Relaxed structures from a DFT study of CH2C(C)O adsorbed on Mo(111)

They can include metastable forms and reference structures, such as a clean host or a free molecule. Learned potentials proposed many of the starting structures, and made any amorphous part.

A slab (C3H2Mo84O), relaxed in rev-vdW-DF2 with the first 42 atoms held:
90
Lattice="11.7814 0 0 -5.8907 10.203 0 0 0 25" pbc="T T F"
Mo 9.257 0.486 6
Mo 1.683 1.943 6
Mo 5.891 3.401 6
Mo -1.683 4.859 6
Mo 2.525 6.316 6
Mo 6.732 7.774 6
Mo -0.841 9.231 6
Mo 6.732 0.972 6.909
Mo -0.841 2.429 6.909
Mo 3.366 3.887 6.909
Mo 7.574 5.344 6.909
Mo 0 6.802 6.909
Mo 4.208 8.26 6.909
Mo -3.366 9.717 6.909
Mo 0 0 7.818
Mo 4.208 1.458 7.818
Mo 8.415 2.915 7.818
Mo 0.842 4.373 7.818
Mo 5.049 5.83 7.818
Mo -2.525 7.288 7.818
Mo 1.683 8.745 7.818
Mo 9.257 0.486 8.727
Mo 1.683 1.943 8.727
Mo 5.891 3.401 8.727
Mo -1.683 4.859 8.727
Mo 2.525 6.316 8.727
Mo 6.732 7.774 8.727
Mo -0.841 9.231 8.727
Mo 6.732 0.972 9.636
Mo -0.841 2.429 9.636
Mo 3.366 3.887 9.636
Mo 7.574 5.344 9.636
Mo 0 6.802 9.636
Mo 4.208 8.26 9.636
Mo -3.366 9.717 9.636
Mo 0 0 10.545
Mo 4.208 1.458 10.545
Mo 8.415 2.915 10.545
Mo 0.842 4.373 10.545
Mo 5.049 5.83 10.545
Mo -2.525 7.288 10.545
Mo 1.683 8.745 10.545
Mo 9.252 0.481 11.468
Mo 1.688 1.953 11.472
Mo 5.891 3.394 11.466
Mo -1.682 4.863 11.461
Mo 2.524 6.314 11.461
Mo 6.734 7.775 11.457
Mo -0.836 9.232 11.471
Mo 6.729 0.973 12.402
Mo -0.844 2.428 12.394
Mo 3.381 3.879 12.391
Mo 7.571 5.339 12.39
Mo -0.001 6.789 12.397
Mo 4.208 8.251 12.393
Mo -3.361 9.72 12.388
Mo 11.775 0.007 13.285
Mo 4.2 1.47 13.306
Mo 8.413 2.913 13.289
Mo 0.846 4.381 13.303
Mo 5.047 5.809 13.265
Mo -2.53 7.293 13.289
Mo 1.672 8.721 13.307
Mo 2.573 6.286 14.248
Mo 9.24 0.486 14.283
Mo 1.683 1.963 14.271
Mo 5.882 3.427 14.293
Mo -1.714 4.845 14.253
Mo 6.733 7.757 14.252
Mo -0.823 9.253 14.283
Mo 6.733 1.003 15.029
Mo -0.844 2.434 15.02
Mo 7.58 5.35 15.022
Mo 4.257 8.294 15.006
Mo -3.37 9.723 15.005
Mo 3.396 3.821 15.124
Mo -0.096 6.778 15.068
Mo 0.01 0.011 15.743
Mo 8.421 2.913 15.747
Mo 4.216 1.39 15.775
Mo 0.783 4.385 15.784
Mo 5.086 5.937 15.807
Mo -2.577 7.306 15.762
Mo 1.688 8.672 15.76
C 1.728 6.524 16.249
O 2.513 4.39 17.023
C 2.738 5.765 16.973
C 3.874 6.228 17.697
H 3.876 7.271 18.022
H 4.286 5.51 18.418

A slab (C3H2Mo84O), relaxed in rev-vdW-DF2 with the first 42 atoms held:
90
Lattice="11.7814 0 0 -5.8907 10.203 0 0 0 25" pbc="T T F"
Mo 9.257 0.486 6
Mo 1.683 1.943 6
Mo 5.891 3.401 6
Mo -1.683 4.859 6
Mo 2.525 6.316 6
Mo 6.732 7.774 6
Mo -0.841 9.231 6
Mo 6.732 0.972 6.909
Mo -0.841 2.429 6.909
Mo 3.366 3.887 6.909
Mo 7.574 5.344 6.909
Mo 0 6.802 6.909
Mo 4.208 8.26 6.909
Mo -3.366 9.717 6.909
Mo 0 0 7.818
Mo 4.208 1.458 7.818
Mo 8.415 2.915 7.818
Mo 0.842 4.373 7.818
Mo 5.049 5.83 7.818
Mo -2.525 7.288 7.818
Mo 1.683 8.745 7.818
Mo 9.257 0.486 8.727
Mo 1.683 1.943 8.727
Mo 5.891 3.401 8.727
Mo -1.683 4.859 8.727
Mo 2.525 6.316 8.727
Mo 6.732 7.774 8.727
Mo -0.841 9.231 8.727
Mo 6.732 0.972 9.636
Mo -0.841 2.429 9.636
Mo 3.366 3.887 9.636
Mo 7.574 5.344 9.636
Mo 0 6.802 9.636
Mo 4.208 8.26 9.636
Mo -3.366 9.717 9.636
Mo 0 0 10.545
Mo 4.208 1.458 10.545
Mo 8.415 2.915 10.545
Mo 0.842 4.373 10.545
Mo 5.049 5.83 10.545
Mo -2.525 7.288 10.545
Mo 1.683 8.745 10.545
Mo 1.686 1.939 11.44
Mo 9.262 0.488 11.468
Mo 5.882 3.404 11.465
Mo -1.685 4.856 11.463
Mo 2.529 6.318 11.472
Mo 6.727 7.778 11.47
Mo -0.839 9.227 11.463
Mo 6.736 0.963 12.403
Mo -0.841 2.436 12.39
Mo 3.362 3.895 12.398
Mo 7.567 5.34 12.392
Mo 0.001 6.795 12.387
Mo 4.207 8.253 12.407
Mo -3.359 9.714 12.384
Mo -0.004 0.023 13.312
Mo 4.211 1.466 13.291
Mo 8.403 2.911 13.294
Mo 0.846 4.367 13.269
Mo 5.029 5.821 13.31
Mo -2.533 7.281 13.284
Mo 1.69 8.74 13.297
Mo 1.705 1.972 14.198
Mo 9.257 0.464 14.278
Mo 5.868 3.39 14.27
Mo -1.67 4.873 14.266
Mo 2.502 6.284 14.302
Mo 6.717 7.779 14.277
Mo -0.824 9.216 14.264
Mo 6.722 0.944 15.028
Mo 7.562 5.34 15.008
Mo -0.008 6.816 15.028
Mo 4.213 8.249 15.039
Mo -3.327 9.686 15.007
Mo -0.945 2.461 15.069
Mo 3.42 3.905 15.132
Mo -2.543 7.271 15.746
Mo 0.067 0.08 15.763
Mo 4.17 1.396 15.77
Mo 8.366 2.929 15.758
Mo 5.084 5.874 15.78
Mo 1.685 8.736 15.752
Mo 0.756 4.396 15.855
C 0.902 2.142 16.203
O 3.135 2.745 17.031
C 1.762 2.798 17.175
C 1.233 3.77 18.044
H 0.206 3.646 18.401
H 1.905 4.379 18.65

A slab (C3H2Mo84O), relaxed in rev-vdW-DF2 with the first 42 atoms held:
90
Lattice="11.7814 0 0 -5.8907 10.203 0 0 0 25" pbc="T T F"
Mo 9.257 0.486 6
Mo 1.683 1.943 6
Mo 5.891 3.401 6
Mo -1.683 4.859 6
Mo 2.525 6.316 6
Mo 6.732 7.774 6
Mo -0.841 9.231 6
Mo 6.732 0.972 6.909
Mo -0.841 2.429 6.909
Mo 3.366 3.887 6.909
Mo 7.574 5.344 6.909
Mo 0 6.802 6.909
Mo 4.208 8.26 6.909
Mo -3.366 9.717 6.909
Mo 0 0 7.818
Mo 4.208 1.458 7.818
Mo 8.415 2.915 7.818
Mo 0.842 4.373 7.818
Mo 5.049 5.83 7.818
Mo -2.525 7.288 7.818
Mo 1.683 8.745 7.818
Mo 9.257 0.486 8.727
Mo 1.683 1.943 8.727
Mo 5.891 3.401 8.727
Mo -1.683 4.859 8.727
Mo 2.525 6.316 8.727
Mo 6.732 7.774 8.727
Mo -0.841 9.231 8.727
Mo 6.732 0.972 9.636
Mo -0.841 2.429 9.636
Mo 3.366 3.887 9.636
Mo 7.574 5.344 9.636
Mo 0 6.802 9.636
Mo 4.208 8.26 9.636
Mo -3.366 9.717 9.636
Mo 0 0 10.545
Mo 4.208 1.458 10.545
Mo 8.415 2.915 10.545
Mo 0.842 4.373 10.545
Mo 5.049 5.83 10.545
Mo -2.525 7.288 10.545
Mo 1.683 8.745 10.545
Mo 9.253 0.493 11.472
Mo 1.683 1.944 11.466
Mo 5.882 3.402 11.456
Mo -1.689 4.854 11.463
Mo 2.534 6.311 11.465
Mo 6.733 7.772 11.466
Mo -0.84 9.237 11.462
Mo 6.741 0.958 12.378
Mo -0.843 2.422 12.397
Mo 3.357 3.883 12.395
Mo 7.567 5.338 12.4
Mo 0.003 6.795 12.383
Mo 4.204 8.26 12.393
Mo -3.366 9.719 12.4
Mo 4.199 1.46 13.303
Mo 8.393 2.913 13.308
Mo 0.838 4.37 13.288
Mo 5.053 5.816 13.309
Mo -2.529 7.293 13.286
Mo 1.682 8.746 13.295
Mo 5.891 10.198 13.299
Mo 5.864 3.364 14.232
Mo 9.261 0.484 14.302
Mo 1.666 1.946 14.274
Mo -1.686 4.833 14.262
Mo 2.533 6.305 14.272
Mo 6.702 7.778 14.27
Mo -0.844 9.219 14.256
Mo -0.842 2.408 15.035
Mo -0.008 6.792 15
Mo 4.187 8.266 15.028
Mo -3.359 9.726 15.026
Mo 6.721 0.869 15.075
Mo 3.265 3.893 15.094
Mo 7.635 5.426 15.069
Mo 4.253 1.479 15.792
Mo 8.385 2.962 15.752
Mo 0.77 4.399 15.764
Mo 5.064 5.825 15.768
Mo -2.492 7.323 15.757
Mo 1.7 8.668 15.768
Mo -5.882 10.2 15.751
C 6.415 4.096 16.24
C 5.597 3.119 16.883
O 4.23 3.302 17.025
C 6.028 1.795 17.32
H 7.108 1.655 17.521
H 5.447 1.331 18.132

A slab (C3H2Mo84O), relaxed in rev-vdW-DF2 with the first 42 atoms held:
90
Lattice="11.7814 0 0 -5.8907 10.203 0 0 0 25" pbc="T T F"
Mo 9.257 0.486 6
Mo 1.683 1.943 6
Mo 5.891 3.401 6
Mo -1.683 4.859 6
Mo 2.525 6.316 6
Mo 6.732 7.774 6
Mo -0.841 9.231 6
Mo 6.732 0.972 6.909
Mo -0.841 2.429 6.909
Mo 3.366 3.887 6.909
Mo 7.574 5.344 6.909
Mo 0 6.802 6.909
Mo 4.208 8.26 6.909
Mo -3.366 9.717 6.909
Mo 0 0 7.818
Mo 4.208 1.458 7.818
Mo 8.415 2.915 7.818
Mo 0.842 4.373 7.818
Mo 5.049 5.83 7.818
Mo -2.525 7.288 7.818
Mo 1.683 8.745 7.818
Mo 9.257 0.486 8.727
Mo 1.683 1.943 8.727
Mo 5.891 3.401 8.727
Mo -1.683 4.859 8.727
Mo 2.525 6.316 8.727
Mo 6.732 7.774 8.727
Mo -0.841 9.231 8.727
Mo 6.732 0.972 9.636
Mo -0.841 2.429 9.636
Mo 3.366 3.887 9.636
Mo 7.574 5.344 9.636
Mo 0 6.802 9.636
Mo 4.208 8.26 9.636
Mo -3.366 9.717 9.636
Mo 0 0 10.545
Mo 4.208 1.458 10.545
Mo 8.415 2.915 10.545
Mo 0.842 4.373 10.545
Mo 5.049 5.83 10.545
Mo -2.525 7.288 10.545
Mo 1.683 8.745 10.545
Mo 2.518 6.313 11.447
Mo 9.261 0.488 11.467
Mo 1.686 1.952 11.469
Mo 5.891 3.4 11.467
Mo -1.683 4.861 11.472
Mo 6.732 7.773 11.463
Mo -0.842 9.23 11.463
Mo 6.729 0.974 12.405
Mo -0.846 2.43 12.406
Mo 3.374 3.883 12.393
Mo 7.571 5.342 12.397
Mo -0.003 6.798 12.394
Mo 4.211 8.253 12.391
Mo -3.367 9.718 12.395
Mo 11.774 0.002 13.287
Mo 4.213 1.45 13.293
Mo 8.411 2.923 13.302
Mo 0.855 4.374 13.305
Mo 5.032 5.815 13.269
Mo -2.53 7.286 13.292
Mo 1.686 8.757 13.267
Mo 2.528 6.343 14.22
Mo 9.227 0.488 14.266
Mo 1.651 1.948 14.279
Mo 5.902 3.443 14.284
Mo -1.683 4.85 14.292
Mo 6.722 7.749 14.267
Mo -0.819 9.236 14.266
Mo 6.728 0.979 15.027
Mo -0.865 2.423 15.039
Mo 7.558 5.368 15.044
Mo -0.034 6.836 15.012
Mo 4.247 8.299 15.01
Mo -3.38 9.714 15.003
Mo 3.422 3.776 15.072
Mo 0.017 0 15.748
Mo -2.547 7.296 15.749
Mo 4.211 1.413 15.761
Mo 8.418 2.928 15.752
Mo 0.868 4.422 15.752
Mo 1.718 8.66 15.808
Mo 4.999 5.89 15.88
C 2.777 5.463 16.221
C 3.081 6.406 17.285
O 2.445 7.586 17.358
C 4.239 6.169 18.058
H 4.483 5.129 18.312
H 4.599 6.939 18.743

A slab (C3H2Mo84O), relaxed in rev-vdW-DF2 with the first 42 atoms held:
90
Lattice="11.7814 0 0 -5.8907 10.203 0 0 0 25" pbc="T T F"
Mo 9.257 0.486 6
Mo 1.683 1.943 6
Mo 5.891 3.401 6
Mo -1.683 4.859 6
Mo 2.525 6.316 6
Mo 6.732 7.774 6
Mo -0.841 9.231 6
Mo 6.732 0.972 6.909
Mo -0.841 2.429 6.909
Mo 3.366 3.887 6.909
Mo 7.574 5.344 6.909
Mo 0 6.802 6.909
Mo 4.208 8.26 6.909
Mo -3.366 9.717 6.909
Mo 0 0 7.818
Mo 4.208 1.458 7.818
Mo 8.415 2.915 7.818
Mo 0.842 4.373 7.818
Mo 5.049 5.83 7.818
Mo -2.525 7.288 7.818
Mo 1.683 8.745 7.818
Mo 9.257 0.486 8.727
Mo 1.683 1.943 8.727
Mo 5.891 3.401 8.727
Mo -1.683 4.859 8.727
Mo 2.525 6.316 8.727
Mo 6.732 7.774 8.727
Mo -0.841 9.231 8.727
Mo 6.732 0.972 9.636
Mo -0.841 2.429 9.636
Mo 3.366 3.887 9.636
Mo 7.574 5.344 9.636
Mo 0 6.802 9.636
Mo 4.208 8.26 9.636
Mo -3.366 9.717 9.636
Mo 0 0 10.545
Mo 4.208 1.458 10.545
Mo 8.415 2.915 10.545
Mo 0.842 4.373 10.545
Mo 5.049 5.83 10.545
Mo -2.525 7.288 10.545
Mo 1.683 8.745 10.545
Mo 9.255 0.481 11.467
Mo 1.684 1.943 11.463
Mo 5.886 3.406 11.475
Mo -1.688 4.856 11.462
Mo 2.521 6.312 11.46
Mo 6.727 7.774 11.459
Mo -0.833 9.233 11.469
Mo 6.727 0.97 12.397
Mo -0.849 2.42 12.397
Mo 3.36 3.871 12.391
Mo 7.569 5.342 12.393
Mo 0.001 6.789 12.391
Mo 4.211 8.246 12.397
Mo -3.365 9.724 12.386
Mo 11.774 0.005 13.291
Mo 4.194 1.469 13.303
Mo 8.412 2.913 13.298
Mo 0.843 4.353 13.267
Mo 5.031 5.827 13.304
Mo -2.53 7.292 13.278
Mo 1.705 8.73 13.304
Mo 2.494 6.258 14.247
Mo 6.755 7.786 14.241
Mo 9.217 0.472 14.279
Mo 1.658 1.98 14.288
Mo 5.883 3.397 14.283
Mo -1.688 4.834 14.268
Mo -0.835 9.243 14.279
Mo 6.712 0.989 15.03
Mo -0.88 2.41 15.03
Mo 7.559 5.349 15.017
Mo -0.071 6.8 15.005
Mo -3.37 9.722 15.006
Mo 3.373 3.811 15.123
Mo 4.286 8.293 15.072
Mo -2.551 7.308 15.742
Mo 0.027 0.02 15.764
Mo 4.211 1.382 15.775
Mo 8.405 2.911 15.751
Mo 0.726 4.42 15.805
Mo 5.076 5.872 15.783
Mo 1.7 8.67 15.763
C 3.01 6.966 16.249
O 3.715 4.805 17.024
C 2.686 5.742 16.969
C 1.506 5.401 17.69
H 0.859 6.22 18.014
H 1.625 4.585 18.415
